Relaxed structures: Fd-3m Ti2C(100) on Pnma NiSi(111)

3 cells of Ti2C(100) on 3 of NiSi(111), with [011] along [1-10]; the film is strained by +3.3% and −0.9% in the plane and −1.4% along its normal. The learned potential PET-MAD placed the film on the substrate, for up to three pairs of terminations. DFT then relaxed up to 6 Å on each side of the interface, with the rest of the substrate held and the rest of the film rigid, and the same atoms of each slab alone.

The interface (36 C, 60 Ni, 60 Si and 72 Ti atoms), relaxed in r2SCAN+rVV10:
228
Lattice="6.0976 0 0 0.6468 18.679 0 0 0 38.4" pbc="T T F"
Si 3.081 2.707 7.514
Si 1.264 8.934 7.514
Si 5.545 15.16 7.514
Si 0.781 0.235 7.695
Ni 4.714 1.145 7.706
Si 1.303 5.717 7.683
Si 5.062 6.461 7.695
Ni 2.897 7.371 7.706
Si 5.584 11.943 7.683
Si 3.245 12.688 7.695
Ni 1.08 13.597 7.706
Si 3.767 18.17 7.683
Ni 3.524 4.868 7.956
Ni 1.707 11.094 7.956
Ni 5.988 17.32 7.956
Si 5.37 3.432 8.085
Si 3.553 9.659 8.085
Si 1.736 15.885 8.085
Ni 1.428 3.71 8.823
Ni 5.708 9.936 8.823
Ni 3.891 16.163 8.823
Ni 2.388 1.226 9.143
Ni 0.571 7.452 9.143
Ni 4.851 13.678 9.143
Si 4.646 1.576 9.887
Si 2.829 7.802 9.887
Si 1.012 14.028 9.887
Ni 0.241 0.023 10.055
Ni 4.521 6.249 10.055
Ni 2.704 12.476 10.055
Si 3.125 4.47 10.202
Si 0.68 5.456 10.237
Si 1.308 10.696 10.202
Si 4.961 11.682 10.237
Si 5.589 16.923 10.202
Si 3.144 17.908 10.237
Ni 5.377 3.718 10.453
Ni 3.56 9.944 10.453
Ni 1.743 16.171 10.453
Si 0.983 2.192 10.6
Si 5.264 8.418 10.6
Si 3.447 14.644 10.6
Ni 3.217 2.489 11.373
Ni 1.4 8.715 11.373
Ni 5.681 14.942 11.373
Ni 4.185 0.007 11.607
Ni 2.368 6.234 11.607
Ni 0.551 12.46 11.607
Si 0.335 0.31 12.335
Si 4.616 6.536 12.335
Si 2.799 12.763 12.335
Ni 0.227 5.009 12.546
Ni 4.508 11.235 12.546
Ni 2.691 17.462 12.546
Si 4.916 3.246 12.689
Si 2.475 4.249 12.749
Si 3.099 9.472 12.689
Si 0.658 10.475 12.749
Si 1.282 15.698 12.689
Si 4.939 16.702 12.749
Ni 1.067 2.486 12.892
Ni 5.347 8.712 12.892
Ni 3.53 14.939 12.892
Si 2.776 0.959 13.103
Si 0.959 7.185 13.103
Si 5.239 13.411 13.103
Ni 3.183 7.486 13.805
Ni 1.412 13.736 13.834
Ni 5.041 1.297 13.857
Ni 4.196 4.978 14.073
Ni 2.371 11.214 14.092
Ni 6.663 17.464 14.075
Si 4.607 11.538 14.83
Si 2.808 17.746 14.824
Si 0.324 5.218 14.866
Ni 6.308 10.016 15.011
Ni 4.528 16.237 14.965
Ni 2.085 3.737 15.079
Si 4.905 8.242 15.137
Si 0.615 2.057 15.249
Si 3.121 14.471 15.209
Ni 2.864 1.255 15.328
Si 2.413 9.227 15.305
Ni 5.386 13.742 15.327
Si 0.715 15.523 15.324
Si 4.277 3.036 15.443
Ni 1.037 7.441 15.423
Si 2.732 5.897 15.497
Si 0.973 12.198 15.568
Si 5.271 18.454 15.57
Ni 0.815 0.041 16.324
Ni 4.967 6.197 16.272
Ni 3.21 12.456 16.343
Ni 4.11 10.023 16.584
Ni 2.487 16.238 16.647
Ni 5.971 3.775 16.8
Si 4.842 16.575 17.167
Si 6.357 10.386 17.298
Si 2.293 4.025 17.424
Si 4.03 7.948 17.453
Si 4.953 13.377 17.547
Si 2.561 0.972 17.639
Ni 6.471 15.092 17.634
Si 6.097 1.727 17.741
Ni 2.749 6.26 17.69
Si 0.497 7.063 17.736
Ni 1.917 8.832 17.704
Ni 0.996 12.544 17.838
Si 2.444 14.218 17.794
Ni 5.5 18.645 17.802
Si 2.58 11.002 18.15
Si 1.273 17.313 18.334
Ni 4.011 2.67 18.381
Si 4.666 5.107 18.4
Ni 4.797 11.425 18.568
Ni 3.517 17.622 18.623
Ni 5.497 8.848 18.705
Ni 4.23 15.11 18.706
Ni 0.942 5.168 18.865
Ni 1.467 2.627 19.023
Ti 3.201 7.194 20.115
Ti 5.504 0.778 20.234
Ti 3.128 13.148 20.21
Ti 6.03 13.42 20.163
Ti 2.635 0.944 20.319
Ti 2.915 4.122 20.346
C 4.474 5.603 20.32
Ti 5.861 16.424 20.318
C 4.207 2.357 20.384
Ti 5.753 3.8 20.394
Ti 6.096 7.017 20.391
Ti 3.375 10.142 20.432
Ti 6.326 10.312 20.449
C 4.763 11.78 20.44
C 4.468 17.973 20.356
C 4.782 8.621 20.468
C 4.464 14.776 20.53
Ti 2.928 16.337 20.509
Ti 4.277 2.516 22.448
Ti 4.371 5.44 22.425
Ti 4.575 17.875 22.439
Ti 1.261 2.518 22.495
C 2.804 4.002 22.452
C 5.842 3.958 22.483
Ti 1.291 5.433 22.512
Ti 1.633 8.748 22.539
Ti 4.718 8.74 22.494
C 3.191 10.19 22.532
C 6.218 10.23 22.526
Ti 1.655 11.671 22.546
Ti 4.698 11.674 22.485
Ti 1.509 14.94 22.542
Ti 4.573 14.966 22.521
C 6.091 16.425 22.483
C 3.053 16.41 22.559
Ti 1.539 17.874 22.552
Ti 2.552 0.814 24.628
Ti 5.786 0.913 24.643
C 1.204 2.417 24.603
Ti 2.708 3.934 24.571
Ti 5.937 4.009 24.58
C 1.341 5.524 24.607
Ti 6.08 7.125 24.628
C 1.511 8.64 24.623
Ti 3.012 10.175 24.621
Ti 6.245 10.225 24.606
C 1.596 11.754 24.627
Ti 3.017 13.305 24.649
C 1.572 14.868 24.627
Ti 3.025 16.399 24.62
Ti 6.253 16.448 24.601
C 1.662 17.982 24.623
Ti 2.845 7.031 24.651
Ti 6.249 13.318 24.65
C 2.678 0.855 26.731
C 5.732 0.857 26.731
Ti 1.18 2.311 26.711
Ti 4.225 2.311 26.729
Ti 1.349 5.63 26.71
Ti 4.4 5.631 26.73
C 2.893 7.081 26.731
C 5.948 7.083 26.731
Ti 1.395 8.537 26.711
Ti 4.441 8.537 26.729
Ti 1.564 11.856 26.71
Ti 4.616 11.857 26.73
C 3.109 13.307 26.731
C 6.164 13.309 26.731
Ti 1.611 14.763 26.711
Ti 4.656 14.764 26.729
Ti 1.78 18.082 26.71
Ti 4.831 18.084 26.73
Ti 5.633 0.829 28.822
Ti 2.774 0.884 28.822
C 4.259 2.424 28.807
Ti 5.759 3.938 28.771
Ti 2.867 3.999 28.77
C 4.367 5.514 28.806
Ti 2.99 7.11 28.822
Ti 5.849 7.056 28.822
C 4.475 8.65 28.807
Ti 3.083 10.225 28.77
Ti 5.975 10.164 28.771
C 4.583 11.74 28.806
Ti 3.205 13.336 28.822
Ti 6.064 13.282 28.822
C 4.69 14.876 28.807
Ti 6.191 16.391 28.771
Ti 3.298 16.451 28.77
C 4.798 17.966 28.806
Ti 1.254 2.545 30.716
Ti 1.278 5.391 30.711
Ti 1.47 8.771 30.716
Ti 1.493 11.618 30.711
Ti 1.686 14.997 30.716
Ti 1.709 17.844 30.711
Ti 4.334 5.399 30.848
Ti 4.549 11.625 30.848
Ti 4.765 17.852 30.848
Ti 4.293 2.535 30.851
Ti 4.508 8.762 30.851
Ti 4.724 14.988 30.851
C 2.783 3.978 30.983
C 5.843 3.958 30.982
C 2.998 10.205 30.983
C 6.058 10.185 30.982
C 3.214 16.431 30.983
C 6.274 16.411 30.982

The strained slab of Fd-3m Ti2C(100) alone (36 C and 72 Ti atoms), relaxed in r2SCAN+rVV10:
108
Lattice="6.0976 0 0 0.6468 18.679 0 0 0 24" pbc="T T F"
C 4.26 2.385 6.641
C 4.351 5.539 6.641
C 4.476 8.611 6.641
C 4.566 11.765 6.641
C 4.691 14.838 6.641
C 4.782 17.992 6.641
Ti 5.718 3.93 6.789
Ti 2.893 3.994 6.789
Ti 3.109 10.22 6.789
Ti 5.933 10.156 6.789
Ti 3.325 16.446 6.789
Ti 6.149 16.383 6.789
Ti 5.59 0.81 6.881
Ti 2.805 0.887 6.88
Ti 5.805 7.037 6.881
Ti 3.021 7.114 6.88
Ti 3.236 13.34 6.88
Ti 6.021 13.263 6.881
Ti 1.241 2.52 8.84
Ti 4.286 2.494 8.815
C 2.794 3.962 8.842
C 5.817 3.961 8.842
Ti 1.272 5.404 8.84
Ti 4.324 5.429 8.815
Ti 1.457 8.746 8.84
Ti 4.502 8.721 8.815
C 3.01 10.188 8.842
C 6.033 10.188 8.842
Ti 1.488 11.63 8.84
Ti 4.54 11.656 8.815
Ti 4.717 14.947 8.815
Ti 1.673 14.973 8.84
C 3.225 16.415 8.842
C 6.248 16.414 8.842
Ti 1.703 17.857 8.84
Ti 4.756 17.882 8.815
C 1.203 2.407 10.934
Ti 2.688 3.932 10.925
Ti 5.923 3.992 10.925
C 1.31 5.517 10.933
C 1.419 8.633 10.934
Ti 2.903 10.159 10.925
Ti 6.139 10.218 10.925
C 1.526 11.744 10.933
C 1.634 14.86 10.934
Ti 3.119 16.385 10.925
Ti 6.354 16.444 10.925
C 1.742 17.97 10.933
Ti 2.573 0.817 10.95
Ti 5.823 0.881 10.95
Ti 2.788 7.043 10.95
Ti 6.038 7.107 10.95
Ti 3.004 13.27 10.95
Ti 6.254 13.334 10.95
C 2.67 0.847 13.043
C 5.725 0.849 13.043
Ti 1.173 2.303 13.023
Ti 4.218 2.303 13.041
Ti 1.342 5.622 13.022
Ti 4.393 5.623 13.042
C 2.886 7.073 13.043
C 5.941 7.075 13.043
Ti 1.388 8.529 13.023
Ti 4.433 8.53 13.041
Ti 1.557 11.848 13.022
Ti 4.609 11.849 13.042
C 3.101 13.3 13.043
C 6.156 13.302 13.043
Ti 1.604 14.756 13.023
Ti 4.649 14.756 13.041
Ti 1.773 18.074 13.022
Ti 4.824 18.076 13.042
Ti 5.626 0.821 15.134
Ti 2.767 0.876 15.134
C 4.252 2.416 15.119
Ti 5.752 3.93 15.083
Ti 2.86 3.991 15.082
C 4.36 5.506 15.118
Ti 5.841 7.048 15.134
Ti 2.982 7.102 15.134
C 4.468 8.642 15.119
Ti 3.075 10.217 15.082
Ti 5.968 10.156 15.083
C 4.575 11.732 15.118
Ti 3.198 13.329 15.134
Ti 6.057 13.274 15.134
C 4.683 14.869 15.119
Ti 3.291 16.444 15.082
Ti 6.183 16.383 15.083
C 4.791 17.959 15.118
Ti 1.247 2.537 17.028
Ti 1.27 5.383 17.023
Ti 1.463 8.763 17.028
Ti 1.486 11.61 17.023
Ti 1.678 14.989 17.028
Ti 1.702 17.836 17.023
Ti 4.285 2.528 17.163
Ti 4.327 5.391 17.16
Ti 4.501 8.754 17.163
Ti 4.542 11.617 17.16
Ti 4.717 14.98 17.163
Ti 4.758 17.844 17.16
C 2.775 3.97 17.295
C 5.835 3.95 17.294
C 2.991 10.197 17.295
C 6.051 10.177 17.294
C 3.206 16.423 17.295
C 6.267 16.403 17.294

The interface (36 C, 60 Ni, 60 Si and 72 Ti atoms), relaxed in r2SCAN+rVV10:
228
Lattice="6.0976 0 0 0.6468 18.679 0 0 0 38.4" pbc="T T F"
Ni 2.74 0.942 7.459
Ni 0.923 7.168 7.459
Ni 5.203 13.395 7.459
Si 4.907 1.406 7.748
Si 3.09 7.633 7.748
Si 1.273 13.859 7.748
Si 0.888 5.046 7.935
Si 5.169 11.272 7.935
Si 3.352 17.498 7.935
Si 3.219 4.424 8.077
Ni 4.796 6.068 8.068
Si 1.402 10.65 8.077
Ni 2.979 12.294 8.068
Si 5.683 16.877 8.077
Ni 1.162 18.521 8.068
Ni 5.401 3.553 8.33
Ni 3.584 9.779 8.33
Ni 1.767 16.006 8.33
Si 1.106 2.139 8.405
Si 5.387 8.365 8.405
Si 3.57 14.591 8.405
Ni 3.313 2.45 9.266
Ni 1.496 8.677 9.266
Ni 5.777 14.903 9.266
Ni 2.422 6.186 9.476
Ni 0.605 12.412 9.476
Ni 4.886 18.639 9.476
Si 0.356 0.308 10.227
Si 4.637 6.534 10.227
Si 2.82 12.761 10.227
Ni 0.259 5 10.373
Ni 4.54 11.226 10.373
Ni 2.723 17.453 10.373
Si 4.959 3.247 10.585
Si 2.502 4.207 10.589
Si 3.142 9.473 10.585
Si 0.685 10.433 10.589
Si 1.325 15.7 10.585
Si 4.966 16.66 10.589
Ni 1.093 2.459 10.757
Ni 5.373 8.685 10.757
Ni 3.556 14.911 10.757
Si 2.802 0.918 10.947
Si 0.985 7.145 10.947
Si 5.266 13.371 10.947
Ni 5.034 1.245 11.701
Ni 3.217 7.471 11.701
Ni 1.4 13.697 11.701
Ni 4.192 4.991 11.964
Ni 2.376 11.217 11.964
Ni 6.656 17.443 11.964
Si 0.335 5.287 12.672
Si 4.616 11.514 12.672
Si 2.799 17.74 12.672
Ni 2.044 3.76 12.883
Ni 6.324 9.986 12.883
Ni 4.508 16.212 12.883
Si 0.635 1.997 13.026
Si 4.916 8.223 13.026
Si 3.099 14.449 13.026
Si 4.292 3 13.085
Si 2.475 9.226 13.085
Si 0.658 15.453 13.085
Ni 2.884 1.237 13.229
Ni 1.067 7.463 13.229
Ni 5.347 13.69 13.229
Si 2.776 5.936 13.44
Si 0.959 12.162 13.44
Si 5.239 18.388 13.44
Ni 3.197 12.464 14.134
Ni 0.756 0.032 14.155
Ni 5.047 6.267 14.169
Ni 6.036 3.757 14.389
Ni 4.197 9.986 14.375
Ni 2.369 16.203 14.415
Si 2.168 4.07 15.175
Si 4.594 16.533 15.207
Ni 3.885 2.526 15.31
Ni 2.027 8.767 15.312
Si 6.345 10.305 15.285
Ni 6.258 14.955 15.359
Si 2.471 0.78 15.54
Si 2.413 14.184 15.54
Si 6.138 1.788 15.626
Si 0.615 7.038 15.585
Si 4.322 8.046 15.618
Si 4.847 13.192 15.595
Ni 4.725 0.024 15.719
Ni 2.9 6.284 15.695
Si 4.622 4.718 15.823
Si 2.786 10.941 15.79
Ni 1.002 12.452 15.816
Si 0.968 17.168 15.864
Ni 0.806 5.065 16.663
Ni 3.227 17.503 16.723
Ni 1.739 2.588 16.947
Ni 4.004 14.967 16.914
Ni 6.002 8.731 17.043
Ni 5.059 11.332 16.962
Si 4.062 2.858 17.53
Si 2.133 9.136 17.553
Si 6.161 15.392 17.615
Ni 3.941 7.68 17.906
Ni 2.63 11.39 17.902
Ni 1.888 13.96 17.867
Si 1.662 0.525 17.978
Ni 5.728 1.475 17.987
Ni 4.787 5.067 17.984
Si 2.514 5.992 17.98
Ni 0.663 17.668 18.027
Si 2.302 16.133 18.306
Si 6.256 6.747 18.38
Si 0.536 12.328 18.361
Si 4.028 13.104 18.421
Si 3.998 0.153 18.509
Si 0.418 3.673 18.642
Si 4.338 9.86 18.556
Ni 4.534 16.514 18.723
Ni 2.715 3.959 18.82
Ni 0.63 10.114 18.975
Ti 2.282 8.53 20.13
Ti 1.934 2.068 20.243
Ti 5.711 14.52 20.185
Ti 4.808 2.341 20.281
C 3.633 0.677 20.422
Ti 5.164 8.292 20.416
C 3.834 9.987 20.425
Ti 2.448 11.687 20.404
C 4.018 13.19 20.36
Ti 2.826 17.765 20.431
Ti 4.784 5.351 20.456
Ti 5.331 11.54 20.486
Ti 2.777 14.837 20.457
C 3.28 3.753 20.598
Ti 1.929 5.534 20.556
C 3.52 6.99 20.556
C 4.4 16.175 20.573
Ti 5.785 17.803 20.559
Ti 3.548 0.595 22.515
Ti 3.851 10.136 22.503
C 2.373 11.616 22.511
Ti 3.931 13.07 22.482
Ti 0.525 0.61 22.606
Ti 0.446 3.912 22.612
Ti 3.458 3.917 22.58
C 1.974 5.394 22.618
C 5.01 5.35 22.59
Ti 0.454 6.835 22.64
Ti 3.522 6.835 22.618
Ti 0.837 10.136 22.556
C 5.41 11.58 22.553
Ti 0.852 13.069 22.575
Ti 1.147 16.356 22.616
Ti 4.219 16.362 22.577
C 2.693 17.807 22.568
C 5.725 17.847 22.612
Ti 2.271 11.566 24.632
Ti 5.499 11.64 24.64
C 0.488 0.705 24.692
Ti 1.922 2.252 24.715
Ti 5.153 2.265 24.717
C 0.485 3.816 24.693
Ti 1.943 5.351 24.697
Ti 5.174 5.397 24.691
C 0.585 6.936 24.709
Ti 2.116 8.458 24.714
Ti 5.352 8.548 24.709
C 0.769 10.053 24.672
C 0.896 13.152 24.676
Ti 2.396 14.664 24.71
Ti 5.632 14.751 24.714
C 1.052 16.273 24.697
Ti 2.547 17.809 24.673
Ti 5.777 17.857 24.686
Ti 0.474 0.809 26.782
Ti 3.525 0.81 26.801
C 2.018 2.26 26.803
C 5.073 2.262 26.803
Ti 0.52 3.716 26.783
Ti 3.566 3.717 26.801
Ti 0.689 7.035 26.782
Ti 3.741 7.037 26.801
C 2.234 8.487 26.803
C 5.288 8.489 26.803
Ti 0.736 9.943 26.783
Ti 3.781 9.943 26.801
Ti 0.905 13.262 26.782
Ti 3.956 13.263 26.801
C 2.449 14.713 26.803
C 5.504 14.715 26.803
Ti 0.952 16.169 26.783
Ti 3.997 16.169 26.801
Ti 5.1 5.344 28.843
Ti 2.207 5.404 28.842
Ti 2.423 11.631 28.842
Ti 5.316 11.57 28.843
Ti 5.531 17.796 28.843
Ti 2.639 17.857 28.842
C 3.492 0.693 28.878
Ti 4.973 2.235 28.893
Ti 2.114 2.289 28.893
C 3.6 3.829 28.879
C 3.708 6.919 28.878
Ti 2.33 8.516 28.893
Ti 5.189 8.461 28.893
C 3.815 10.056 28.879
C 3.923 13.146 28.878
Ti 2.545 14.742 28.893
Ti 5.405 14.688 28.893
C 4.031 16.282 28.879
Ti 0.402 0.571 30.783
Ti 0.595 3.95 30.788
Ti 0.618 6.797 30.783
Ti 0.81 10.177 30.788
Ti 0.834 13.023 30.783
Ti 1.026 16.403 30.788
Ti 3.459 0.578 30.92
Ti 3.633 3.941 30.922
Ti 3.674 6.804 30.92
Ti 3.849 10.167 30.922
Ti 3.89 13.031 30.92
Ti 4.064 16.394 30.922
C 2.123 5.384 31.055
C 5.183 5.364 31.054
C 2.339 11.61 31.055
C 5.399 11.59 31.054
C 2.554 17.837 31.055
C 5.614 17.817 31.054

The interface (36 C, 60 Ni, 60 Si and 72 Ti atoms), relaxed in r2SCAN+rVV10:
228
Lattice="6.0976 0 0 0.6468 18.679 0 0 0 38.4" pbc="T T F"
Ni 1.601 3.507 7.354
Ni 5.882 9.733 7.354
Ni 4.065 15.959 7.354
Ni 2.669 1.095 7.75
Ni 0.852 7.321 7.75
Ni 5.133 13.548 7.75
Si 4.823 1.474 8.114
Si 3.006 7.7 8.114
Si 1.189 13.927 8.114
Si 0.762 5.252 8.414
Si 5.043 11.479 8.414
Si 3.226 17.705 8.414
Si 3.239 4.412 8.468
Ni 4.702 6.112 8.482
Si 1.422 10.638 8.468
Ni 2.885 12.338 8.482
Si 5.703 16.864 8.468
Ni 1.069 18.565 8.482
Ni 5.396 3.598 8.769
Ni 3.579 9.825 8.769
Ni 1.762 16.051 8.769
Si 1.026 2.068 8.905
Si 5.306 8.295 8.905
Si 3.49 14.521 8.905
Ni 3.312 2.448 9.706
Ni 1.495 8.675 9.706
Ni 5.776 14.901 9.706
Ni 2.393 6.184 9.834
Ni 0.576 12.41 9.834
Ni 4.857 18.637 9.834
Si 0.337 0.284 10.671
Si 4.617 6.51 10.671
Si 2.801 12.736 10.671
Ni 0.26 5.004 10.81
Ni 4.541 11.231 10.81
Ni 2.724 17.457 10.81
Si 4.96 3.248 11.006
Si 2.504 4.221 10.999
Si 3.143 9.474 11.006
Si 0.687 10.447 10.999
Si 1.326 15.7 11.006
Si 4.968 16.673 10.999
Ni 1.095 2.46 11.179
Ni 5.375 8.686 11.179
Ni 3.558 14.913 11.179
Si 2.808 0.916 11.37
Si 0.991 7.143 11.37
Si 5.272 13.369 11.37
Ni 5.029 1.246 12.125
Ni 3.212 7.473 12.125
Ni 1.395 13.699 12.125
Ni 4.19 4.987 12.393
Ni 2.373 11.213 12.393
Ni 6.654 17.44 12.393
Si 0.335 5.287 13.099
Si 4.616 11.514 13.099
Si 2.799 17.74 13.099
Ni 2.044 3.76 13.31
Ni 6.324 9.986 13.31
Ni 4.508 16.212 13.31
Si 0.635 1.997 13.453
Si 4.292 3 13.513
Si 4.916 8.223 13.453
Si 2.475 9.226 13.513
Si 3.099 14.449 13.453
Si 0.658 15.453 13.513
Ni 2.884 1.237 13.656
Ni 1.067 7.463 13.656
Ni 5.347 13.69 13.656
Si 0.935 12.151 13.825
Si 2.779 5.935 13.921
Si 5.22 18.37 13.882
Ni 0.739 0.017 14.551
Ni 5.06 6.259 14.589
Ni 3.196 12.493 14.554
Ni 6.007 3.774 14.809
Ni 4.187 10.015 14.828
Ni 2.365 16.197 14.851
Si 0.381 10.292 15.528
Si 2.089 4.099 15.718
Si 4.543 16.508 15.671
Ni 3.819 2.554 15.824
Ni 6.296 14.999 15.793
Si 6.096 1.787 15.94
Si 4.37 8.029 15.909
Ni 2.172 8.845 15.918
Si 2.401 0.769 15.977
Si 0.714 7.069 16.023
Ni 0.993 12.46 16.025
Si 4.817 13.325 16.026
Ni 4.663 0.028 16.148
Si 2.42 14.2 16.084
Ni 2.912 6.254 16.198
Si 0.873 17.146 16.185
Si 4.651 4.72 16.289
Si 2.856 11.071 16.354
Ni 5.009 11.329 17.009
Ni 6.069 8.911 17.248
Ni 3 17.451 17.194
Ni 0.808 5.154 17.34
Ni 1.63 2.499 17.38
Ni 4.062 15.064 17.4
Ni 3.804 7.813 18.036
Si 0.959 11.079 17.959
Ni 1.098 13.807 18.012
Ni 5.559 1.474 18.176
Si 3.716 3.074 18.162
Ni 6.649 17.621 18.322
Si 4.661 18.624 18.332
Ni 4.53 5.332 18.402
Si 1.607 0.432 18.649
Si 5.963 7.009 18.604
Ni 3.088 11.946 18.641
Si 2.244 15.694 18.634
Si 5.999 3.565 18.714
Si 2.413 6.181 18.742
Si 5.809 15.479 18.822
Si 2.923 9.643 18.889
Si 5.439 12.486 19.093
Si 5.424 9.446 19.318
Ti 4.139 17.163 20.3
Ti 3.457 1.671 20.448
C 1.978 0.121 20.54
Ti 1.179 11.056 20.512
C 2.617 12.538 20.535
Ti 4.002 14.142 20.499
C 2.569 15.721 20.498
Ti 0.623 1.864 20.605
Ti 3.689 4.592 20.588
Ti 0.791 4.92 20.557
Ti 3.935 7.729 20.629
Ti 1.115 7.939 20.632
Ti 1.176 14.087 20.571
Ti 1.188 17.297 20.581
C 2.103 3.312 20.667
C 2.417 6.258 20.669
C 2.541 9.465 20.72
Ti 4.069 10.997 20.836
Ti 2.107 0.233 22.601
C 3.646 1.66 22.632
Ti 2.612 12.704 22.646
C 4.135 14.172 22.62
Ti 2.621 15.613 22.597
Ti 5.147 0.209 22.707
C 0.597 1.674 22.696
Ti 2.147 3.12 22.716
Ti 5.187 3.126 22.741
Ti 2.431 6.407 22.733
C 3.981 7.841 22.722
C 0.937 7.873 22.72
Ti 2.492 9.314 22.748
Ti 5.512 9.308 22.73
Ti 5.651 12.704 22.705
C 1.087 14.156 22.659
Ti 5.655 15.625 22.682
Ti 5.492 6.402 22.769
Ti 4.214 14.175 24.738
C 5.144 0.115 24.793
Ti 0.529 1.628 24.785
Ti 3.749 1.689 24.77
C 5.253 3.211 24.813
Ti 0.667 4.732 24.832
Ti 3.904 4.815 24.83
C 5.415 6.336 24.828
Ti 0.815 7.864 24.814
Ti 4.045 7.921 24.817
C 5.525 9.455 24.806
Ti 0.891 10.993 24.818
Ti 4.136 11.05 24.796
C 5.609 12.59 24.791
Ti 0.993 14.12 24.756
C 5.7 15.691 24.786
Ti 1.085 17.214 24.806
Ti 4.316 17.273 24.821
Ti 2.088 0.014 26.907
Ti 5.141 0.014 26.889
Ti 2.263 3.334 26.908
Ti 5.31 3.333 26.889
C 0.756 4.784 26.91
C 3.811 4.786 26.91
Ti 2.304 6.241 26.907
Ti 5.356 6.24 26.889
Ti 2.479 9.56 26.908
Ti 5.525 9.559 26.889
C 0.972 11.011 26.91
C 4.027 11.012 26.91
Ti 2.519 12.467 26.907
Ti 5.572 12.467 26.889
Ti 2.694 15.787 26.908
Ti 5.741 15.785 26.889
C 1.188 17.237 26.91
C 4.242 17.239 26.91
Ti 3.623 1.641 28.949
Ti 0.73 1.702 28.948
Ti 0.946 7.928 28.948
Ti 3.838 7.867 28.949
Ti 4.054 14.094 28.949
Ti 1.161 14.155 28.948
C 2.122 0.127 28.986
C 2.23 3.217 28.984
Ti 0.853 4.813 29
Ti 3.712 4.759 29
C 2.338 6.353 28.986
C 2.446 9.443 28.984
Ti 1.068 11.04 29
Ti 3.927 10.985 29
C 2.554 12.58 28.986
C 2.661 15.669 28.984
Ti 4.143 17.211 29
Ti 1.284 17.266 29
Ti 5.215 0.248 30.895
Ti 5.238 3.094 30.889
Ti 5.431 6.474 30.895
Ti 5.454 9.321 30.889
Ti 5.646 12.7 30.895
Ti 5.67 15.547 30.889
Ti 2.156 0.239 31.029
Ti 2.197 3.102 31.027
Ti 2.371 6.465 31.029
Ti 2.412 9.328 31.027
Ti 2.587 12.691 31.029
Ti 2.628 15.555 31.027
C 0.646 1.681 31.162
C 3.706 1.661 31.16
C 0.861 7.908 31.162
C 3.921 7.888 31.16
C 1.077 14.134 31.162
C 4.137 14.114 31.16
